Relaxed point defects in BiSbTeSe2 (R3m)

Each is one defect in a periodic cell, named by the atoms that it adds and removes. Nearby atoms may have rearranged, and its site needn't be the most stable one. Unless it was free, the lattice is the bulk crystal's, which may come from another functional.

Sb in place of one Se atom (Bi10Sb11Se19Te10, charge -1), relaxed in r2SCAN+rVV10:
50
Lattice="10.4144 -3.6077 0 -4.1658 2.4051 -9.9837 0 14.4306 0" pbc="T T T"
Bi -2.069 13.233 -9.978
Bi 6.246 13.222 -9.982
Te 2.08 1.2 -8.164
Te 6.2 1.239 -8.197
Te 0.005 4.836 -8.219
Te 4.129 4.804 -8.209
Te -2.117 8.403 -8.203
Te 2.058 8.385 -8.191
Te 6.227 8.372 -8.173
Te -0.008 12.011 -8.166
Te 4.151 12.023 -8.161
Te -2.09 15.637 -8.135
Sb -2.065 3.575 -5.624
Se 4.178 -0.017 -5.233
Se 2.115 3.615 -5.243
Se 6.239 3.627 -5.247
Se 0.022 7.233 -5.238
Se 4.199 7.242 -5.2
Se -2.058 10.826 -5.204
Se 2.108 10.829 -5.196
Se 6.257 10.798 -5.216
Se 0.048 14.39 -5.23
Sb -0.031 2.424 -3.878
Sb 8.343 2.37 -3.891
Sb 6.284 -1.176 -3.848
Sb 4.164 2.407 -3.752
Sb 2.079 6.029 -3.754
Sb 6.266 6.028 -3.744
Sb 0.002 9.63 -3.712
Sb 4.175 9.649 -3.713
Sb 8.346 9.636 -3.719
Sb 2.104 13.233 -3.709
Se 6.251 1.204 -1.98
Se -0.002 4.814 -1.987
Se 4.165 4.82 -1.962
Se 8.359 -2.42 -1.941
Se 2.154 1.163 -1.901
Se 8.339 4.883 -1.926
Se 2.073 8.414 -1.937
Se 6.266 8.43 -1.935
Se 0.001 12.027 -1.927
Se 4.144 11.985 -1.883
Bi 8.309 -0.01 -0.053
Bi 2.071 3.593 -0.071
Bi 6.265 3.586 -0.094
Bi -0.011 7.2 -0.065
Bi 4.168 -0.01 -0.05
Bi 4.169 7.21 -0.004
Bi 8.343 7.184 -0.007
Bi 6.263 10.831 -0.012
